Relaxed structures from a DFT study of a Si dangling bond (backed by three Si) near the interface of HfO2 on Si(001)

They can include metastable forms and reference structures, such as a clean host or a free molecule. Learned potentials proposed many of the starting structures, and made any amorphous part.

A reaction's end (H5Hf39O91Si104, net moment 1 μB), relaxed in r2SCAN:
239
Lattice="10.8885 0 0 0 10.8885 0 -0.3885 -0.5417 31.6355" pbc="T T T"
O 1.34 9.347 0.159
O 1.2 4.146 0.274
Si 7.646 8.382 0.381
Si 0.169 10.476 0.397
Si 5.37 10.712 0.429
Si 2.417 3.073 0.535
Si 10.878 5.188 0.649
Si 7.455 3.177 0.731
Si 5.836 4.972 0.717
Si 2.402 8.216 0.685
Si 1.244 1.312 1.671
Si 9.335 9.475 1.692
Si 6.546 1.337 1.842
Si 9.311 4.024 1.922
Si 3.984 4.104 1.925
Si 6.702 6.793 1.891
Si 3.937 9.499 1.876
Si 1.149 6.745 1.968
Si 8.023 -0.021 3.109
Si 10.735 2.6 3.14
Si 2.558 0.014 3.171
Si 5.29 8.122 3.226
Si 10.637 8.151 3.201
Si 5.227 2.658 3.282
Si 2.595 5.44 3.271
Si 8.058 5.469 3.291
Si 9.364 1.302 4.54
Si 1.198 4.012 4.527
Si 1.167 9.523 4.52
Si 6.674 9.514 4.525
Si 3.881 1.313 4.624
Si 6.636 4.063 4.574
Si 3.92 6.804 4.624
Si 9.389 6.802 4.652
Si 5.297 -0.044 5.916
Si 10.708 -0.037 5.925
Si 8.013 2.688 5.907
Si 10.763 5.395 5.925
Si 2.527 8.169 5.923
Si 7.995 8.166 5.944
Si 2.533 2.692 5.951
Si 5.278 5.415 5.955
Si 1.17 1.333 7.292
Si 6.645 1.328 7.285
Si 3.907 4.052 7.312
Si 9.375 4.051 7.272
Si 1.205 6.771 7.302
Si 6.642 6.795 7.293
Si 3.922 9.501 7.279
Si 9.359 9.501 7.314
Si 2.557 -0.023 8.622
Si 8.021 5.428 8.62
Si 7.995 -0.028 8.67
Si 5.281 2.684 8.657
Si 10.72 2.705 8.654
Si 2.56 5.42 8.681
Si 5.268 8.136 8.651
Si 10.713 8.122 8.662
Si 3.891 1.324 10.012
Si 9.365 1.347 10.008
Si 1.186 4.056 10.042
Si 6.661 4.082 9.977
Si 3.936 6.775 10.032
Si 9.356 6.757 10.038
Si 1.22 9.49 9.982
Si 6.619 9.492 10.031
Si -0.13 -0.023 11.32
Si 8.022 2.747 11.34
Si 5.235 -0.036 11.38
Si 2.55 2.687 11.396
Si 5.299 5.397 11.374
Si 10.727 5.422 11.425
Si 2.571 8.148 11.367
Si 7.954 8.089 11.391
Si 6.586 1.43 12.626
Si 9.386 9.494 12.619
Si 3.941 4.041 12.741
Si 1.191 1.309 12.756
Si 9.363 4.057 12.792
Si 6.596 6.731 12.815
Si 1.261 6.783 12.754
Si 3.892 9.48 12.786
Si 7.98 0.035 13.807
Si -0.155 8.156 14.011
Si 2.554 -0.016 14.15
Si -0.137 2.683 14.136
Si 5.283 2.7 14.139
Si 2.643 5.411 14.127
Si 7.973 5.369 14.185
Si 5.19 8.077 14.18
Si 6.687 9.58 15.157
Si 9.226 1.309 15.296
Si 9.447 6.755 15.381
Si 3.976 1.295 15.547
Si 1.309 4.012 15.48
Si 6.601 4.028 15.613
Si 3.889 6.717 15.718
Si 1.324 9.548 15.694
Si 8.123 8.335 16.441
Si 10.319 -0.271 16.572
Si 0.226 5.705 16.647
Si 5.563 -0.02 16.749
Si 1.84 7.435 16.726
Si 7.687 2.296 16.789
Si 2.921 2.937 16.889
H 2.239 10.04 16.861
Si 5.15 5.187 17.128
O 9.192 9.475 17.202
O 6.638 1.113 17.325
O 6.99 7.634 17.33
O 4.035 3.996 17.58
O 10.548 0.458 18.037
H 8.392 2.831 17.979
O 5.03 9.888 17.968
O -0.124 5.308 18.173
O 2.337 2.321 18.285
O 1.758 7.776 18.352
O 5.752 5.738 18.549
H 0.865 7.862 18.715
Hf 6.006 8.003 19.049
Hf 9.224 10.251 19.323
O 7.741 8.977 19.41
Hf 0.988 1.403 19.467
O 3.99 7.892 19.598
O 1.661 10.331 19.583
Hf 3.67 9.982 19.684
O 10.554 2.826 19.816
O 8.574 6.153 19.844
O 8.067 0.91 19.889
O 4.31 1.059 19.921
O 5.964 3.014 20.032
Hf 10.089 4.84 19.976
Hf 3.93 3.169 20.195
O 10.161 8.727 20.247
O 2.479 4.562 20.474
Hf 6.824 4.965 20.453
O 5.496 9.75 20.616
O 8.487 3.776 20.67
O 10.465 0.37 20.801
Hf 6.227 0.918 20.769
O 6.538 7.144 20.777
O 2.078 1.979 21.073
O 4.811 5.067 21.051
Hf 3.333 6.622 21.115
Hf 8.415 7.856 21.18
Hf 9.201 2.005 21.402
O 0.35 5.282 21.531
Hf 0.866 9.586 21.48
O 1.523 7.649 21.574
O 2.96 10.063 21.634
O 7.655 9.878 21.87
O 7.298 1.946 22.194
O 4.046 2.883 22.231
Hf 1.661 3.814 22.281
O 4.415 7.665 22.328
O 9.139 6.332 22.414
O 6.893 4.936 22.504
O 5.242 0.472 22.644
O -0.229 2.836 22.571
Hf 3.204 0.866 22.738
Hf 5.71 9.1 22.73
O 10.164 8.723 22.806
O 3.03 5.443 22.923
Hf 0.162 6.764 22.992
Hf 5.006 4.537 23.218
O 1.064 -0.254 23.273
O 7.428 7.964 23.257
O 9.225 0.779 23.399
O 2.043 2.258 23.679
Hf 8.624 9.763 23.715
Hf 7.837 6.01 24.018
Hf 0.214 1.487 24.094
Hf 6.783 1.493 24.103
O 0.865 5.048 24.057
O 1.631 7.743 24.339
O 5.951 3.244 24.415
O 6.692 10.359 24.411
O 3.302 -0.241 24.495
O 5.728 5.997 24.514
O 4.979 8.599 24.746
O 9.939 6.665 24.836
Hf 2.62 6.009 24.942
O 3.657 4.255 25.084
O 8.552 4.42 25.215
Hf 1.662 9.586 25.268
O 0.261 2.869 25.545
O 5.146 1.327 25.607
O 8.875 9.621 25.705
O 0.732 0.408 25.801
O 8.001 1.521 25.768
Hf 10.523 4.811 25.767
O 7.659 7.041 25.848
Hf 4.785 10.272 25.895
Hf 5.683 7.263 26.094
Hf 4.402 3.008 26.385
O 1.417 5.673 26.542
O 3.667 6.844 26.483
Hf 9.416 7.776 26.572
O 0.358 8.713 26.735
O 3.06 9.492 26.79
Hf 7.813 3.294 26.859
O 5.953 4.196 26.895
O 6.24 9.206 27.046
Hf 8.02 -0.128 27.313
O 2.527 2.7 27.336
Hf 0.496 1.834 27.365
O 9.789 3.389 27.363
O 9.904 5.997 27.512
O 4.505 0.323 27.947
O 9.831 0.503 27.867
O 7.111 1.706 28.025
Hf 2.345 6.678 28.115
O 6.126 6.739 28.111
O 8.905 8.903 28.217
O 1.445 0.227 28.556
O 7.837 4.332 28.747
O 3.69 5.299 28.673
Hf -0.06 9.726 28.69
O 4.747 2.958 28.766
Hf 3.134 9.936 28.814
Hf 5.868 4.896 28.881
Hf 10.11 4.634 29.023
O 1.652 8.468 29.003
O 0.551 2.983 29.094
Hf 2.529 3.626 29.149
O 6.947 -0.439 29.191
O 1.216 5.375 29.18
O 4.393 8.449 29.247
Hf 6.376 8.484 29.176
Hf 5.645 1.171 29.279
O 7.496 7.358 30.49
O 10.217 10.24 30.518
O 4.438 -0.026 30.653
O 2.793 2.436 30.739
O 5.366 4.867 30.798
H 7.279 2.295 30.888
O 9.784 5.124 30.917
H 2.666 6.994 31.167
O 6.099 9.022 31.583

A reaction's end (H5Hf39O91Si104, net moment 1 μB), relaxed in r2SCAN:
239
Lattice="10.8885 0 0 0 10.8885 0 -0.3885 -0.5417 31.6355" pbc="T T T"
O 1.317 9.332 0.15
O 1.195 4.134 0.256
Si 7.624 8.36 0.374
Si 0.157 10.472 0.405
Si 5.339 10.684 0.426
Si 2.412 3.063 0.532
Si 7.434 3.163 0.727
Si 5.82 4.96 0.721
Si 10.876 5.175 0.654
Si 2.38 8.204 0.688
Si 1.238 1.302 1.675
Si 9.314 9.462 1.683
Si 6.524 1.317 1.829
Si 9.301 4.008 1.913
Si 3.969 4.093 1.929
Si 6.689 6.778 1.895
Si 3.916 9.48 1.885
Si 1.138 6.73 1.977
Si 8.003 -0.038 3.106
Si 10.722 2.587 3.142
Si 2.544 0.001 3.18
Si 5.276 8.106 3.232
Si 10.617 8.137 3.199
Si 5.211 2.639 3.28
Si 2.583 5.426 3.28
Si 8.048 5.451 3.291
Si 9.349 1.285 4.539
Si 1.185 3.997 4.535
Si 1.147 9.506 4.522
Si 6.66 9.499 4.531
Si 3.87 1.299 4.632
Si 6.624 4.043 4.573
Si 3.908 6.787 4.633
Si 9.376 6.786 4.655
Si 5.285 -0.06 5.925
Si 10.691 -0.055 5.928
Si 8 2.67 5.909
Si 10.751 5.381 5.932
Si 7.981 8.149 5.948
Si 2.51 8.153 5.926
Si 2.519 2.676 5.959
Si 5.267 5.396 5.958
Si 1.156 1.31 7.297
Si 6.636 1.312 7.294
Si 3.896 4.035 7.321
Si 9.362 4.032 7.275
Si 1.195 6.754 7.312
Si 6.63 6.776 7.298
Si 3.903 9.484 7.282
Si 9.346 9.484 7.322
Si 2.544 -0.041 8.629
Si 8.009 5.41 8.623
Si 5.247 8.115 8.648
Si 7.983 -0.046 8.679
Si 5.271 2.667 8.665
Si 10.705 2.682 8.654
Si 2.55 5.402 8.69
Si 10.704 8.107 8.669
Si 3.879 1.308 10.02
Si 9.355 1.331 10.02
Si 1.173 4.029 10.041
Si 6.65 4.066 9.985
Si 9.347 6.738 10.038
Si 3.926 6.757 10.045
Si 1.208 9.477 9.995
Si 6.591 9.473 10.024
Si -0.139 -0.034 11.331
Si 8.01 2.731 11.345
Si 5.221 -0.053 11.384
Si 2.537 2.667 11.4
Si 5.29 5.377 11.383
Si 10.722 5.393 11.413
Si 2.558 8.127 11.373
Si 7.928 8.071 11.361
Si 6.571 1.415 12.628
Si 9.339 9.478 12.581
Si 3.931 4.016 12.748
Si 1.253 6.741 12.741
Si 1.192 1.294 12.779
Si 9.361 4.037 12.793
Si 6.602 6.711 12.808
Si 3.882 9.461 12.795
Si 7.982 0.032 13.787
Si 10.676 8.121 13.917
Si -0.128 2.684 14.147
Si 5.265 2.668 14.127
Si 2.644 5.405 14.119
Si 2.546 -0.042 14.174
Si 7.972 5.346 14.178
Si 5.203 8.058 14.158
Si 6.684 9.582 15.134
Si 9.226 1.303 15.291
Si 9.453 6.736 15.358
Si 1.101 9.412 15.373
Si 1.317 4.025 15.5
Si 3.974 1.27 15.569
Si 6.587 4 15.594
Si 3.907 6.716 15.699
Si 8.132 8.324 16.379
Si 10.318 10.581 16.518
Si 0.287 5.776 16.621
Si 1.856 7.546 16.558
Si 5.587 -0.03 16.733
Si 7.683 2.283 16.765
Si 2.937 2.941 16.874
Si 5.156 5.175 17.098
O 9.18 9.466 17.194
O 6.653 1.094 17.346
O 7.027 7.593 17.293
O 4.053 3.985 17.615
O 10.614 0.381 18.01
H 8.386 2.838 17.952
O 5.058 9.862 17.968
O 0.019 5.521 18.224
O 1.576 8.014 18.175
O 2.36 2.327 18.288
O 5.765 5.73 18.534
H 1.059 7.344 18.651
H 1.438 9.475 18.753
Hf 6.014 7.935 18.963
Hf 9.199 10.233 19.277
Hf 0.957 1.454 19.421
O 7.705 8.974 19.389
O 1.693 10.205 19.39
O 3.972 7.903 19.567
O 10.563 2.868 19.706
Hf 3.805 10.003 19.71
O 8.576 6.16 19.835
O 8.095 0.913 19.901
O 4.34 1.092 19.895
Hf 10.116 4.89 19.94
O 5.974 3.029 20.06
Hf 3.917 3.203 20.135
O 10.116 8.769 20.294
Hf 6.841 4.969 20.448
O 2.479 4.594 20.458
O 8.525 3.787 20.663
O 6.521 7.135 20.742
O 5.517 9.79 20.676
O 10.537 0.387 20.753
Hf 6.248 0.987 20.775
O 2.075 1.994 21.017
O 4.818 5.095 21.04
Hf 3.368 6.658 21.13
Hf 8.369 7.871 21.177
Hf 9.222 2.021 21.386
O 0.346 5.289 21.523
O 1.521 7.665 21.549
Hf 0.81 9.581 21.535
O 2.861 10.17 21.544
O 7.689 9.881 21.876
O 7.338 1.969 22.208
O 4.006 2.927 22.198
Hf 1.69 3.835 22.266
O 4.404 7.755 22.326
O 9.144 6.371 22.412
O -0.196 2.838 22.529
O 6.903 4.945 22.499
O 5.243 0.528 22.639
Hf 3.201 0.9 22.727
Hf 5.737 9.149 22.775
O 3.042 5.481 22.919
O 10.216 8.748 22.863
Hf 0.172 6.761 22.996
Hf 5.005 4.555 23.208
O 1.069 -0.232 23.289
O 7.43 7.975 23.253
O 9.259 0.785 23.384
O 2.05 2.281 23.667
Hf 8.645 9.782 23.726
Hf 7.848 6.016 24.022
Hf 0.223 1.514 24.097
Hf 6.789 1.515 24.12
O 0.878 5.057 24.052
O 1.647 7.758 24.325
O 5.92 3.247 24.398
O 6.708 10.38 24.388
O 3.325 -0.237 24.466
O 5.739 6.012 24.505
O 9.95 6.67 24.835
O 5.001 8.62 24.761
Hf 2.63 6.031 24.955
O 3.662 4.277 25.08
O 8.56 4.429 25.223
Hf 1.662 9.602 25.266
O 0.274 2.892 25.542
O 5.162 1.334 25.633
O 8.863 9.635 25.714
O 0.75 0.436 25.798
O 8.008 1.537 25.768
Hf 10.538 4.832 25.779
O 7.674 7.057 25.839
Hf 4.768 10.285 25.922
Hf 5.702 7.274 26.099
Hf 4.417 3.03 26.385
O 3.684 6.871 26.481
O 1.432 5.707 26.551
Hf 9.43 7.791 26.579
O 0.356 8.741 26.711
O 3.046 9.528 26.79
Hf 7.837 3.3 26.886
O 5.979 4.201 26.893
O 6.236 9.213 27.054
Hf 8.026 -0.131 27.336
O 2.545 2.712 27.335
Hf 0.51 1.85 27.369
O 9.816 3.412 27.368
O 9.914 6.016 27.517
O 9.837 0.523 27.864
O 4.511 0.318 27.967
O 7.121 1.701 28.037
Hf 2.396 6.709 28.139
O 6.144 6.742 28.108
O 8.923 8.921 28.218
O 1.45 0.247 28.558
O 3.721 5.295 28.654
Hf -0.058 9.747 28.703
O 4.768 2.957 28.761
O 7.854 4.331 28.756
Hf 3.128 9.958 28.846
Hf 5.888 4.899 28.893
Hf 10.15 4.656 29.035
O 1.636 8.49 28.999
O 0.575 3.001 29.094
O 6.94 -0.451 29.204
Hf 2.553 3.634 29.155
O 1.25 5.395 29.182
O 4.33 8.387 29.186
Hf 6.328 8.478 29.194
Hf 5.657 1.173 29.299
O 7.465 7.34 30.475
O 10.219 10.258 30.52
O 4.402 -0.079 30.626
O 2.803 2.431 30.735
O 5.357 4.861 30.797
H 7.241 2.285 30.874
O 9.797 5.135 30.916
H 2.646 6.989 31.164
O 6.056 8.987 31.551

A reaction's end (H5Hf39O91Si104, net moment 1 μB), relaxed in r2SCAN:
239
Lattice="10.8885 0 0 0 10.8885 0 -0.3885 -0.5417 31.6355" pbc="T T T"
O 1.32 9.332 0.155
O 1.188 4.133 0.272
Si 7.633 8.369 0.378
Si 0.157 10.47 0.398
Si 5.354 10.698 0.423
Si 2.407 3.063 0.534
Si 7.44 3.168 0.726
Si 5.824 4.963 0.717
Si 10.87 5.178 0.651
Si 2.387 8.206 0.68
Si 1.235 1.302 1.669
Si 9.321 9.466 1.686
Si 6.531 1.325 1.833
Si 9.299 4.013 1.916
Si 3.971 4.096 1.923
Si 6.691 6.782 1.89
Si 3.922 9.487 1.872
Si 1.139 6.734 1.967
Si 8.007 -0.033 3.101
Si 10.722 2.588 3.134
Si 2.545 0.002 3.168
Si 5.275 8.111 3.221
Si 10.621 8.139 3.193
Si 5.213 2.645 3.274
Si 2.583 5.429 3.269
Si 8.045 5.456 3.287
Si 9.349 1.29 4.532
Si 1.184 4 4.521
Si 1.149 9.51 4.512
Si 6.659 9.503 4.518
Si 3.869 1.302 4.618
Si 6.622 4.049 4.566
Si 3.906 6.793 4.62
Si 9.376 6.79 4.645
Si 5.283 -0.056 5.909
Si 10.691 -0.052 5.916
Si 2.518 2.68 5.944
Si 7.998 2.674 5.898
Si 5.262 5.401 5.946
Si 10.749 5.383 5.916
Si 2.509 8.156 5.915
Si 7.979 8.153 5.935
Si 1.154 1.317 7.281
Si 6.631 1.316 7.279
Si 3.891 4.039 7.305
Si 9.36 4.038 7.258
Si 1.191 6.756 7.296
Si 6.625 6.782 7.282
Si 3.9 9.491 7.266
Si 9.342 9.488 7.306
Si 2.542 -0.033 8.614
Si 5.265 2.67 8.649
Si 10.702 2.688 8.637
Si 8.004 5.414 8.605
Si 5.242 8.122 8.633
Si 7.978 -0.043 8.665
Si 2.543 5.404 8.675
Si 10.698 8.109 8.652
Si 3.876 1.312 10.007
Si 9.351 1.336 9.999
Si 1.167 4.029 10.027
Si 6.647 4.068 9.964
Si 9.338 6.742 10.019
Si 3.919 6.763 10.024
Si 1.204 9.48 9.972
Si 6.585 9.478 10.011
Si 10.746 -0.032 11.313
Si 8.004 2.732 11.332
Si 5.214 -0.052 11.378
Si 2.532 2.669 11.395
Si 5.287 5.384 11.36
Si 10.708 5.394 11.397
Si 2.553 8.137 11.357
Si 7.919 8.074 11.355
Si 6.567 1.417 12.621
Si 9.332 9.486 12.567
Si 3.925 4.036 12.727
Si 1.228 6.759 12.714
Si 1.183 1.288 12.768
Si 9.347 4.04 12.779
Si 6.583 6.717 12.798
Si 3.872 9.465 12.79
Si 7.973 0.033 13.804
Si 10.663 8.134 13.931
Si -0.14 2.682 14.13
Si 5.256 2.685 14.129
Si 2.639 5.426 14.103
Si 2.53 -0.053 14.187
Si 7.955 5.35 14.173
Si 5.187 8.062 14.167
Si 6.677 9.572 15.147
Si 9.232 1.305 15.298
Si 1.319 4.022 15.449
Si 9.429 6.74 15.355
Si 1.098 9.391 15.412
Si 3.961 1.279 15.56
Si 6.578 4.013 15.604
Si 3.874 6.736 15.71
Si 8.116 8.323 16.425
Si 0.25 5.726 16.605
Si 10.317 10.584 16.553
Si 5.563 -0.027 16.746
Si 1.819 7.541 16.687
Si 7.681 2.29 16.782
Si 2.912 2.941 16.879
Si 5.132 5.194 17.113
O 9.174 9.469 17.198
O 6.64 1.1 17.324
O 6.986 7.624 17.321
O 4.024 3.998 17.577
O 10.591 0.406 18.02
H 8.379 2.832 17.972
O 5.019 9.886 17.968
O -0.169 5.189 18.069
O 2.328 2.31 18.266
O 1.593 7.904 18.279
O 5.733 5.744 18.539
H 1.513 8.83 18.593
Hf 5.991 7.988 19.026
Hf 9.216 10.244 19.312
O 7.718 8.987 19.4
Hf 0.993 1.403 19.463
O 1.691 10.264 19.507
H 0.236 6.86 19.639
O 3.959 7.914 19.587
Hf 3.723 10.021 19.724
O 10.591 2.842 19.809
O 8.57 6.165 19.837
O 8.092 0.919 19.89
O 4.343 1.088 19.917
Hf 10.125 4.891 19.939
O 5.985 3.029 20.044
Hf 3.943 3.193 20.2
O 10.115 8.774 20.32
O 2.482 4.579 20.472
Hf 6.843 4.97 20.45
O 5.512 9.766 20.648
O 8.526 3.8 20.659
O 10.503 0.385 20.788
Hf 6.257 0.943 20.781
O 6.523 7.14 20.756
O 2.098 1.978 21.061
O 4.819 5.078 21.053
Hf 3.344 6.64 21.127
Hf 8.385 7.864 21.183
Hf 9.233 2.034 21.387
Hf 0.856 9.592 21.509
O 0.345 5.258 21.57
O 1.53 7.663 21.595
O 2.942 10.107 21.632
O 7.663 9.894 21.885
O 7.332 1.966 22.195
O 4.046 2.903 22.234
Hf 1.672 3.823 22.285
O 4.42 7.699 22.328
O 9.147 6.367 22.416
O 6.909 4.953 22.499
O -0.211 2.832 22.578
O 5.257 0.503 22.651
Hf 3.213 0.89 22.755
Hf 5.718 9.128 22.758
O 3.042 5.457 22.929
O 10.206 8.747 22.867
Hf 0.172 6.764 23.004
Hf 5.021 4.549 23.222
O 1.08 -0.235 23.285
O 7.425 7.973 23.254
O 9.237 0.782 23.412
O 2.051 2.273 23.689
Hf 8.64 9.771 23.726
Hf 7.851 6.018 24.023
Hf 0.22 1.494 24.106
Hf 6.803 1.505 24.105
O 0.881 5.052 24.075
O 5.975 3.254 24.401
O 1.649 7.745 24.352
O 6.694 10.37 24.422
O 3.318 -0.235 24.498
O 5.741 6.007 24.516
O 9.947 6.665 24.843
O 4.985 8.608 24.758
Hf 2.63 6.012 24.954
O 3.675 4.26 25.089
O 8.56 4.427 25.223
Hf 1.671 9.591 25.275
O 5.155 1.344 25.612
O 0.269 2.876 25.556
O 8.874 9.629 25.717
O 0.746 0.416 25.812
O 8.01 1.527 25.778
Hf 10.534 4.819 25.779
O 7.668 7.054 25.846
Hf 4.793 10.286 25.906
Hf 5.692 7.27 26.099
Hf 4.404 3.013 26.401
O 3.679 6.85 26.492
O 1.429 5.681 26.558
Hf 9.424 7.784 26.579
O 0.362 8.723 26.735
O 3.066 9.504 26.794
Hf 7.822 3.298 26.866
O 5.962 4.196 26.9
O 6.244 9.21 27.056
Hf 8.027 -0.127 27.326
O 2.533 2.706 27.346
Hf 0.501 1.839 27.374
O 9.797 3.397 27.372
O 9.91 6.006 27.52
O 9.837 0.51 27.874
O 4.512 0.329 27.952
O 7.117 1.707 28.035
Hf 2.365 6.688 28.128
O 6.137 6.74 28.111
O 8.914 8.909 28.224
O 1.451 0.234 28.565
O 3.701 5.298 28.674
Hf -0.053 9.732 28.696
O 4.755 2.959 28.772
O 7.844 4.333 28.754
Hf 3.138 9.945 28.823
Hf 5.878 4.899 28.887
Hf 10.122 4.642 29.03
O 1.653 8.477 29.008
O 0.559 2.991 29.101
O 6.947 -0.442 29.203
Hf 2.536 3.632 29.158
O 1.228 5.384 29.192
O 4.378 8.43 29.232
Hf 6.364 8.483 29.181
Hf 5.653 1.174 29.288
O 7.485 7.346 30.487
O 10.212 10.247 30.519
O 4.422 -0.045 30.642
O 2.793 2.431 30.742
O 5.359 4.866 30.799
H 7.263 2.289 30.88
O 9.78 5.127 30.92
H 2.652 6.985 31.162
O 6.082 9.006 31.574

A reaction's end (H5Hf39O91Si104, net moment 1 μB), relaxed in HSE06:
239
Lattice="10.8885 0 0 0 10.8885 0 -0.3885 -0.5417 31.6355" pbc="T T T"
O 1.349 9.368 0.186
O 1.193 4.151 0.308
Si 7.649 8.403 0.405
Si 0.172 10.488 0.409
Si 5.388 10.735 0.453
Si 2.408 3.081 0.561
Si 5.842 4.979 0.741
Si 10.873 5.197 0.661
Si 2.405 8.236 0.713
Si 7.458 3.193 0.773
Si 1.238 1.324 1.691
Si 9.34 9.491 1.708
Si 6.55 1.352 1.876
Si 9.313 4.044 1.947
Si 3.983 4.114 1.938
Si 6.701 6.809 1.904
Si 3.943 9.523 1.892
Si 1.145 6.759 1.977
Si 8.03 -0.006 3.125
Si 2.559 0.032 3.183
Si 10.735 2.616 3.155
Si 5.291 8.139 3.236
Si 10.636 8.164 3.21
Si 5.224 2.673 3.297
Si 2.595 5.455 3.276
Si 8.056 5.49 3.304
Si 1.2 4.029 4.533
Si 1.165 9.537 4.522
Si 6.676 9.529 4.532
Si 3.879 1.331 4.636
Si 9.365 1.319 4.55
Si 6.634 4.081 4.577
Si 3.919 6.82 4.624
Si 9.388 6.821 4.662
Si 5.298 -0.028 5.917
Si 10.709 -0.023 5.925
Si 8.011 2.704 5.904
Si 10.765 5.412 5.926
Si 2.524 8.183 5.916
Si 7.994 8.185 5.949
Si 2.531 2.711 5.956
Si 5.275 5.432 5.951
Si 1.168 1.346 7.287
Si 6.646 1.347 7.282
Si 3.908 4.072 7.309
Si 9.373 4.066 7.262
Si 1.209 6.79 7.299
Si 6.637 6.811 7.287
Si 3.915 9.515 7.266
Si 9.358 9.521 7.313
Si 2.556 -0.01 8.608
Si 5.282 2.703 8.647
Si 10.714 2.717 8.64
Si 8.019 5.443 8.603
Si 5.256 8.152 8.634
Si 7.995 -0.007 8.665
Si 2.562 5.438 8.676
Si 10.717 8.144 8.651
Si 3.891 1.337 9.989
Si 9.365 1.369 10.004
Si 1.181 4.066 10.018
Si 6.662 4.101 9.962
Si 3.936 6.795 10.027
Si 9.359 6.772 10.007
Si 1.216 9.517 9.975
Si 6.603 9.511 10.002
Si -0.129 0.006 11.321
Si 8.021 2.771 11.33
Si 7.947 8.107 11.331
Si 5.231 -0.016 11.36
Si 2.545 2.693 11.363
Si 5.306 5.414 11.359
Si 10.725 5.43 11.39
Si 2.562 8.167 11.352
Si 6.583 1.449 12.606
Si 9.348 9.51 12.562
Si 3.938 4.041 12.695
Si 1.244 6.787 12.715
Si 1.196 1.348 12.761
Si 9.369 4.079 12.775
Si 6.631 6.75 12.775
Si 3.886 9.504 12.763
Si 7.989 0.065 13.781
Si 10.685 8.164 13.939
Si 2.556 0.006 14.15
Si -0.122 2.741 14.142
Si 5.273 2.718 14.106
Si 2.645 5.42 14.071
Si 5.232 8.108 14.105
Si 7.992 5.391 14.175
Si 6.679 9.626 15.128
Si 9.239 1.345 15.273
Si 9.442 6.796 15.391
Si 1.106 9.489 15.374
Si 3.965 1.33 15.533
Si 1.315 4.094 15.496
Si 6.587 4.058 15.575
Si 3.951 6.729 15.581
Si 1.947 7.605 16.4
Si 8.101 8.381 16.416
Si 10.316 -0.254 16.546
Si 5.556 0.027 16.724
Si 7.684 2.332 16.74
Si 0.302 5.865 16.662
Si 2.914 2.965 16.882
Si 5.139 5.22 17.094
O 9.181 9.51 17.177
O 6.642 1.154 17.275
O 6.968 7.701 17.312
O 4.04 4.021 17.518
H 8.386 2.871 17.931
O 5.014 9.964 17.947
O 10.599 0.435 18.01
O 0.05 5.437 18.222
O 2.359 2.314 18.274
O 5.735 5.774 18.511
H 2.473 7.131 18.583
H 1.54 5.866 18.839
Hf 5.995 8.029 19.044
O 2.386 6.302 19.074
Hf 9.254 10.231 19.301
O 7.754 8.977 19.411
Hf 1.013 1.391 19.472
O 3.969 8.007 19.545
O 1.679 10.284 19.521
Hf 3.692 10.027 19.7
O 10.576 2.828 19.788
O 8.583 6.13 19.829
O 8.1 0.886 19.892
O 4.368 1.075 19.962
Hf 10.094 4.836 19.983
O 5.998 3.022 20.058
Hf 3.965 3.127 20.262
O 10.134 8.74 20.29
Hf 6.824 4.953 20.453
O 2.446 4.398 20.591
O 5.524 9.75 20.607
O 8.51 3.771 20.688
O 6.54 7.127 20.739
O 10.496 0.369 20.773
Hf 6.271 0.868 20.798
O 4.79 5.047 21.033
O 2.091 1.884 21.102
Hf 3.28 6.557 21.08
Hf 8.402 7.855 21.175
Hf 9.215 1.989 21.391
O 0.337 5.272 21.535
Hf 0.865 9.567 21.476
O 1.506 7.645 21.617
O 2.951 10.064 21.626
O 7.625 9.879 21.891
O 7.325 1.915 22.211
O 4.4 7.671 22.244
O 4.071 2.846 22.281
Hf 1.641 3.775 22.341
O 9.126 6.332 22.412
O 6.876 4.937 22.496
O -0.226 2.801 22.577
O 5.248 0.437 22.659
Hf 5.679 9.065 22.73
Hf 3.203 0.84 22.754
O 10.152 8.714 22.828
O 3.034 5.447 22.925
Hf 0.146 6.761 23.001
Hf 5.002 4.529 23.229
O 7.41 7.95 23.246
O 1.07 -0.289 23.283
O 9.247 0.735 23.392
O 2.038 2.217 23.703
Hf 8.6 9.742 23.723
Hf 7.83 6 24.019
Hf 0.207 1.442 24.102
Hf 6.752 1.481 24.11
O 0.862 5.035 24.062
O 5.963 3.245 24.429
O 1.616 7.718 24.361
O 3.303 -0.287 24.498
O 5.731 5.984 24.519
O 6.677 10.35 24.456
O 4.973 8.565 24.745
O 9.926 6.639 24.841
Hf 2.61 5.996 24.944
O 3.654 4.242 25.075
O 8.546 4.411 25.221
Hf 1.661 9.564 25.271
O 0.241 2.84 25.544
O 5.105 1.322 25.59
O 8.875 9.6 25.711
O 0.736 0.386 25.808
O 7.984 1.509 25.762
Hf 10.512 4.787 25.772
O 7.653 7.031 25.846
Hf 4.798 10.252 25.883
Hf 5.679 7.241 26.108
Hf 4.384 2.998 26.387
O 1.41 5.649 26.542
O 3.659 6.814 26.491
Hf 9.415 7.759 26.573
O 0.351 8.696 26.744
O 3.07 9.465 26.786
Hf 7.801 3.282 26.858
O 5.937 4.172 26.911
O 6.228 9.172 27.05
Hf 8.026 -0.143 27.309
O 2.519 2.69 27.344
Hf 0.492 1.816 27.366
O 9.781 3.376 27.363
O 9.901 5.977 27.512
O 4.511 0.302 27.94
O 9.834 0.483 27.868
O 7.117 1.689 28.023
Hf 2.326 6.643 28.113
O 6.114 6.72 28.128
O 8.91 8.889 28.216
O 1.445 0.204 28.554
O 7.828 4.315 28.743
O 3.677 5.276 28.689
Hf -0.06 9.711 28.695
O 4.739 2.935 28.78
Hf 3.134 9.911 28.788
Hf 5.853 4.871 28.894
Hf 10.095 4.613 29.026
O 1.658 8.443 28.993
O 0.54 2.965 29.091
O 6.953 -0.455 29.175
Hf 2.515 3.606 29.163
O 1.206 5.348 29.182
Hf 6.381 8.473 29.181
Hf 5.647 1.149 29.271
O 4.409 8.469 29.284
O 7.495 7.378 30.518
O 10.229 10.232 30.526
O 4.48 0.005 30.68
O 2.769 2.438 30.763
O 5.379 4.846 30.815
H 7.287 2.307 30.934
O 9.786 5.108 30.92
H 2.666 7.015 31.196
O 6.114 9.046 31.623
